Relaxed structures: Pnma Ca2Sn(100) on C2/c Lu2SiO5(11-1)

3 cells of Ca2Sn(100) on 2 of Lu2SiO5(11-1), with [001] along [112]; the film is strained by +3.2% and −2.4% in the plane and −0.8% along its normal. The learned potential PET-MAD placed the film on the substrate, for up to three pairs of terminations. DFT then relaxed up to 6 Å on each side of the interface, with the rest of the substrate held and the rest of the film rigid, and the same atoms of each slab alone.

The interface (72 Ca, 64 Lu, 160 O, 32 Si and 36 Sn atoms), relaxed in r2SCAN+rVV10:
364
Lattice="-0.1681 9.3127 0 -15.5898 0 0 0 0 60.48" pbc="T T F"
O -12.239 8.347 7.733
O -4.444 8.347 7.733
O -14.655 3.575 7.888
O -6.86 3.575 7.888
Lu -11.635 6.334 8.101
Lu -3.84 6.334 8.101
O -15.103 0.863 8.436
O -7.308 0.863 8.436
O -10.352 4.662 8.506
O -2.557 4.662 8.506
O -12.673 1.814 8.591
O -4.878 1.814 8.591
Si -14.225 2.218 8.646
Si -6.43 2.218 8.646
Lu -14.27 8.329 8.579
Lu -6.475 8.329 8.579
O -13.432 6.203 9.03
O -5.637 6.203 9.03
Lu -11.3 0.449 9.269
Lu -3.505 0.449 9.269
O -8.232 7.1 9.328
O -0.437 7.1 9.328
Lu -15.156 4.937 9.396
Lu -7.361 4.937 9.396
O -10.268 2.286 9.915
O -2.474 2.286 9.915
Si -10.433 3.9 9.919
Si -2.638 3.9 9.919
O -10.882 7.141 9.878
O -3.087 7.141 9.878
O -14.542 2.714 10.246
O -6.748 2.714 10.246
Si -9.386 7.616 10.363
Si -1.591 7.616 10.363
O -13.181 8.711 10.353
O -5.386 8.711 10.353
O -9.576 9.218 10.448
O -1.781 9.218 10.448
O -9.046 4.283 10.77
O -1.252 4.283 10.77
O -11.72 4.375 10.818
O -3.926 4.375 10.818
Lu -8.541 1.829 11.224
Lu -0.746 1.829 11.224
Lu -12.513 6.433 11.268
Lu -4.718 6.433 11.268
O -14.289 5.29 11.457
O -6.494 5.29 11.457
O -9.219 7.039 11.872
O -1.424 7.039 11.872
Si -13.539 9.252 11.862
Si -5.744 9.252 11.862
Lu -13.307 3.304 11.955
Lu -5.512 3.304 11.955
O -14.933 0.202 12.074
O -7.139 0.202 12.074
O -12.467 1.267 12.063
O -4.672 1.267 12.063
Lu -8.293 5.178 12.613
Lu -0.498 5.178 12.613
O -12.912 8.057 12.758
O -5.117 8.057 12.758
O -15.234 3.135 12.909
O -7.439 3.135 12.909
O -9.457 1.327 13.149
O -1.662 1.327 13.149
O -11.962 5.735 13.329
O -4.167 5.735 13.329
Lu -8.814 8.572 13.424
Lu -1.019 8.572 13.424
O -12.192 3.175 13.943
O -4.397 3.175 13.943
Lu -11.393 1.124 14.007
Lu -3.598 1.124 14.007
O -9.763 4.277 13.982
O -1.968 4.277 13.982
O -15.516 6.772 14.068
O -7.721 6.772 14.068
Si -11.339 4.528 14.22
Si -3.544 4.528 14.22
O -10.603 8.494 14.572
O -2.808 8.494 14.572
Lu -8.418 2.655 14.745
Lu -0.623 2.655 14.745
Lu -12.365 7.341 14.813
Lu -4.57 7.341 14.813
O -13.022 0.094 15.078
O -5.227 0.094 15.078
O -7.929 0.177 15.286
O -0.134 0.177 15.286
O -15.318 4.577 15.527
O -7.523 4.577 15.527
Si -15.462 6.194 15.585
Si -7.667 6.194 15.585
O -11.678 5.032 15.746
O -3.883 5.032 15.746
O -10.272 1.778 15.779
O -2.477 1.778 15.779
Si -14.283 0.616 15.94
Si -6.488 0.616 15.94
O -14.426 2.233 15.998
O -6.631 2.233 15.998
O -14.02 6.633 16.239
O -6.226 6.633 16.239
O -8.928 6.716 16.447
O -1.133 6.716 16.447
Lu -9.752 8.781 16.712
Lu -1.957 8.781 16.712
Lu -13.531 4.154 16.78
Lu -5.736 4.154 16.78
O -11.514 7.629 16.953
O -3.719 7.629 16.953
Si -10.611 2.282 17.305
Si -2.816 2.282 17.305
O -14.228 0.038 17.457
O -6.433 0.038 17.457
O -12.187 2.534 17.543
O -4.392 2.534 17.543
Lu -10.557 5.686 17.519
Lu -2.762 5.686 17.519
O -9.758 3.635 17.582
O -1.963 3.635 17.582
Lu -13.303 7.551 18.101
Lu -5.508 7.551 18.101
O -9.987 1.075 18.196
O -2.192 1.075 18.196
O -12.493 5.482 18.376
O -4.698 5.482 18.376
O -14.488 3.691 18.614
O -6.693 3.691 18.614
O -9.199 8.098 18.794
O -1.404 8.098 18.794
Lu -13.677 1.622 18.889
Lu -5.882 1.622 18.889
O -9.428 5.538 19.407
O -1.633 5.538 19.407
O -14.794 6.64 19.447
O -6.999 6.64 19.447
Lu -8.629 3.487 19.471
Lu -0.834 3.487 19.471
O -12.752 9.135 19.533
O -4.958 9.135 19.533
Si -8.575 6.891 19.685
Si -0.78 6.891 19.685
O -15.466 1.544 20.037
O -7.671 1.544 20.037
Lu -13.449 5.019 20.209
Lu -5.655 5.019 20.209
Lu -9.433 0.392 20.277
Lu -1.639 0.392 20.277
O -10.258 2.457 20.543
O -2.463 2.457 20.543
O -12.96 2.54 20.751
O -5.165 2.54 20.751
O -12.555 6.94 20.992
O -4.76 6.94 20.992
Si -12.698 8.557 21.05
Si -4.903 8.557 21.05
O -15.303 4.141 21.243
O -7.508 4.141 21.243
O -8.914 7.395 21.211
O -1.119 7.395 21.211
Si -11.519 2.979 21.405
Si -3.724 2.979 21.405
O -11.662 4.596 21.462
O -3.868 4.596 21.462
O -11.257 8.996 21.704
O -3.462 8.996 21.704
O -13.959 9.079 21.912
O -6.164 9.079 21.912
Lu -14.615 1.832 22.177
Lu -6.82 1.832 22.177
Lu -10.767 6.518 22.245
Lu -2.973 6.518 22.245
O -8.582 0.679 22.418
O -0.788 0.679 22.418
Si -15.642 4.645 22.769
Si -7.847 4.645 22.769
O -11.464 2.401 22.921
O -3.67 2.401 22.921
O -9.423 4.897 23.008
O -1.628 4.897 23.008
O -14.789 5.998 23.047
O -6.994 5.998 23.047
Lu -15.588 8.049 22.983
Lu -7.793 8.049 22.983
Lu -10.372 0.601 23.566
Lu -2.577 0.601 23.566
O -15.018 3.438 23.661
O -7.223 3.438 23.661
O -9.746 7.836 23.826
O -1.92 7.853 23.85
O -11.758 6.032 24.055
O -3.864 6.005 24.124
O -14.197 1.066 24.25
O -6.207 1.172 24.241
Lu -10.925 4 24.296
Lu -3.044 3.96 24.415
Lu -13.697 5.739 24.9
O -14.458 7.813 24.889
O -12.084 9.035 24.876
O -4.207 8.961 24.877
O -9.946 2.202 24.963
Lu -5.829 5.923 24.97
O -6.713 7.968 24.952
O -2.078 2.084 25.114
Si -13.665 9.204 25.127
Si -5.756 9.286 25.139
O -12.751 3.766 25.43
O -4.889 3.936 25.539
Lu -6.682 2.782 25.701
Lu -10.768 7.426 25.706
Lu -2.81 7.362 25.718
Lu -14.567 2.651 25.792
O -7.449 4.87 25.994
O -15.274 4.74 26.097
O -10.156 4.753 26.201
O -9.496 0.028 26.27
Si -9.758 1.618 26.45
O -2.333 4.728 26.433
O -13.868 0.407 26.645
O -12.484 6.202 26.608
O -1.983 9.207 26.626
O -5.917 0.502 26.658
Si -2.043 1.507 26.652
O -4.684 6.714 26.668
Si -8.754 5.3 26.869
O -8.977 6.912 26.871
O -8.334 2.174 26.981
Si -0.875 5.224 27.083
O -1.099 6.84 27.07
O -0.618 2.016 27.289
O -3.375 2.002 27.444
Lu -11.959 4.096 27.406
Lu -7.861 8.726 27.377
O -10.958 2.071 27.464
Lu -4.174 4.064 27.557
O -11.725 8.278 27.771
Lu -15.686 8.683 27.807
O -13.622 2.858 27.857
O -5.931 2.994 27.965
Si -12.59 6.949 28.073
Lu -12.541 0.826 28.334
Si -5.038 7.057 28.262
O -6.653 7.199 28.336
O -8.643 4.732 28.382
O -14.138 7.318 28.374
Lu -5.068 1.071 28.617
O -0.615 4.706 28.619
O -4.299 8.43 28.751
Lu -7.792 2.838 28.938
O -4.386 5.715 28.939
O -12.196 5.629 28.997
O -7.228 0.708 29.064
O -14.51 0.641 29.248
Lu -15.299 2.622 29.174
Ca -2.421 5.549 29.974
Ca -7.975 6.235 29.994
Ca -14.382 5.841 30.055
Ca -3.413 8.837 30.911
Ca -8.099 0.264 31.171
Sn -3.104 2.647 31.163
Ca -11.171 4.906 31.166
Ca -13.835 0.067 31.366
Sn -11.093 8.051 31.409
Sn -13.666 3.174 31.755
Sn -8.461 3.374 31.818
Sn -0.806 7.443 31.835
Ca -5.609 4.519 32.19
Sn -5.975 7.606 32.154
Ca -0.778 4.343 32.572
Ca -10.942 1.348 33.319
Ca -0.798 0.916 33.505
Ca -5.653 1.032 33.573
Ca -13.492 6.639 33.738
Ca -8.659 6.679 33.696
Ca -3.376 6.786 33.901
Ca -13.602 3.189 34.905
Ca -8.396 3.216 34.933
Ca -3.246 3.207 35.019
Sn -11.026 4.84 35.545
Sn -5.829 4.84 35.545
Sn -0.633 4.84 35.545
Sn -13.54 0.182 35.569
Sn -8.343 0.182 35.569
Sn -3.147 0.182 35.569
Ca -11.099 7.861 36.265
Ca -5.902 7.861 36.265
Ca -0.706 7.861 36.265
Ca -11.007 2.147 37.364
Ca -5.81 2.147 37.364
Ca -0.614 2.147 37.364
Ca -13.657 5.622 37.673
Ca -8.461 5.622 37.673
Ca -3.264 5.622 37.673
Ca -13.732 9.221 38.773
Ca -8.536 9.221 38.773
Ca -3.339 9.221 38.773
Sn -13.638 2.929 39.492
Sn -8.441 2.929 39.492
Sn -3.245 2.929 39.492
Sn -11.123 7.585 39.469
Sn -5.927 7.585 39.469
Sn -0.73 7.585 39.469
Ca -11.05 4.564 40.188
Ca -5.854 4.564 40.188
Ca -0.657 4.564 40.188
Ca -10.975 0.965 41.288
Ca -5.778 0.965 41.288
Ca -0.582 0.965 41.288
Ca -13.689 6.803 41.597
Ca -8.492 6.803 41.597
Ca -3.296 6.803 41.597
Ca -13.613 3.204 42.697
Ca -8.417 3.204 42.697
Ca -3.22 3.204 42.697
Sn -13.54 0.182 43.416
Sn -8.343 0.182 43.416
Sn -3.147 0.182 43.416
Sn -11.026 4.84 43.392
Sn -5.829 4.84 43.392
Sn -0.633 4.84 43.392
Ca -11.099 7.861 44.112
Ca -5.902 7.861 44.112
Ca -0.706 7.861 44.112
Ca -11.007 2.147 45.211
Ca -5.81 2.147 45.211
Ca -0.614 2.147 45.211
Ca -13.657 5.622 45.52
Ca -8.461 5.622 45.52
Ca -3.264 5.622 45.52
Ca -13.732 9.221 46.62
Ca -8.536 9.221 46.62
Ca -3.339 9.221 46.62
Sn -13.638 2.929 47.34
Sn -8.441 2.929 47.34
Sn -3.245 2.929 47.34
Sn -11.123 7.585 47.316
Sn -5.927 7.585 47.316
Sn -0.73 7.585 47.316
Ca -11.047 4.57 47.991
Ca -5.85 4.57 47.991
Ca -0.654 4.57 47.991
Ca -10.966 0.982 49.147
Ca -5.769 0.982 49.147
Ca -0.573 0.982 49.147
Ca -13.682 6.813 49.576
Ca -8.485 6.813 49.576
Ca -3.288 6.813 49.576
Ca -13.596 3.324 50.503
Ca -8.399 3.324 50.503
Ca -3.203 3.324 50.503
Sn -11.003 4.86 51.119
Sn -5.807 4.86 51.119
Sn -0.61 4.86 51.119
Sn -13.549 0.297 51.617
Sn -8.352 0.297 51.617
Sn -3.156 0.297 51.617
Ca -11.1 7.702 52.199
Ca -5.903 7.702 52.199
Ca -0.707 7.702 52.199
Ca -10.988 2.122 52.728
Ca -5.791 2.122 52.728
Ca -0.594 2.122 52.728

The strained slab of Pnma Ca2Sn(100) alone (72 Ca and 36 Sn atoms), relaxed in r2SCAN+rVV10:
108
Lattice="-0.1681 9.3127 0 -15.5898 0 0 0 0 35.84" pbc="T T F"
Ca -13.689 5.64 6.632
Ca -8.493 5.64 6.632
Ca -3.296 5.64 6.632
Ca -13.575 0.054 7.185
Ca -8.379 0.054 7.185
Ca -3.182 0.054 7.185
Sn -11.121 7.46 7.752
Sn -5.925 7.46 7.752
Sn -0.728 7.46 7.752
Sn -13.666 2.901 8.245
Sn -8.469 2.901 8.245
Sn -3.272 2.901 8.245
Ca -11.071 4.43 8.862
Ca -5.874 4.43 8.862
Ca -0.678 4.43 8.862
Ca -10.978 0.94 9.794
Ca -5.781 0.94 9.794
Ca -0.584 0.94 9.794
Ca -13.693 6.764 10.219
Ca -8.497 6.764 10.219
Ca -3.3 6.764 10.219
Ca -13.62 3.176 11.375
Ca -8.424 3.176 11.375
Ca -3.227 3.176 11.375
Sn -13.545 0.163 12.048
Sn -8.349 0.163 12.048
Sn -3.152 0.163 12.048
Sn -11.031 4.821 12.025
Sn -5.834 4.821 12.025
Sn -0.638 4.821 12.025
Ca -11.104 7.842 12.744
Ca -5.907 7.842 12.744
Ca -0.711 7.842 12.744
Ca -11.012 2.128 13.844
Ca -5.815 2.128 13.844
Ca -0.619 2.128 13.844
Ca -13.662 5.603 14.152
Ca -8.466 5.603 14.152
Ca -3.269 5.603 14.152
Ca -13.737 9.202 15.252
Ca -8.541 9.202 15.252
Ca -3.344 9.202 15.252
Sn -11.128 7.566 15.948
Sn -5.932 7.566 15.948
Sn -0.735 7.566 15.948
Sn -13.643 2.91 15.972
Sn -8.447 2.91 15.972
Sn -3.25 2.91 15.972
Ca -11.055 4.545 16.668
Ca -5.859 4.545 16.668
Ca -0.662 4.545 16.668
Ca -10.98 0.946 17.767
Ca -5.783 0.946 17.767
Ca -0.587 0.946 17.767
Ca -13.694 6.784 18.076
Ca -8.497 6.784 18.076
Ca -3.301 6.784 18.076
Ca -13.618 3.185 19.176
Ca -8.422 3.185 19.176
Ca -3.225 3.185 19.176
Sn -13.545 0.163 19.895
Sn -8.349 0.163 19.895
Sn -3.152 0.163 19.895
Sn -11.031 4.821 19.872
Sn -5.834 4.821 19.872
Sn -0.638 4.821 19.872
Ca -11.104 7.842 20.591
Ca -5.907 7.842 20.591
Ca -0.711 7.842 20.591
Ca -11.012 2.128 21.691
Ca -5.815 2.128 21.691
Ca -0.619 2.128 21.691
Ca -13.662 5.603 21.999
Ca -8.466 5.603 21.999
Ca -3.269 5.603 21.999
Ca -13.737 9.202 23.1
Ca -8.541 9.202 23.1
Ca -3.344 9.202 23.1
Sn -13.643 2.91 23.819
Sn -8.447 2.91 23.819
Sn -3.25 2.91 23.819
Sn -11.128 7.566 23.795
Sn -5.932 7.566 23.795
Sn -0.735 7.566 23.795
Ca -11.052 4.551 24.47
Ca -5.855 4.551 24.47
Ca -0.659 4.551 24.47
Ca -10.971 0.963 25.627
Ca -5.775 0.963 25.627
Ca -0.578 0.963 25.627
Ca -13.687 6.794 26.055
Ca -8.49 6.794 26.055
Ca -3.294 6.794 26.055
Ca -13.601 3.304 26.983
Ca -8.405 3.304 26.983
Ca -3.208 3.304 26.983
Sn -11.009 4.841 27.598
Sn -5.812 4.841 27.598
Sn -0.615 4.841 27.598
Sn -13.554 0.278 28.096
Sn -8.358 0.278 28.096
Sn -3.161 0.278 28.096
Ca -11.105 7.683 28.678
Ca -5.909 7.683 28.678
Ca -0.712 7.683 28.678
Ca -10.993 2.103 29.208
Ca -5.796 2.103 29.208
Ca -0.6 2.103 29.208
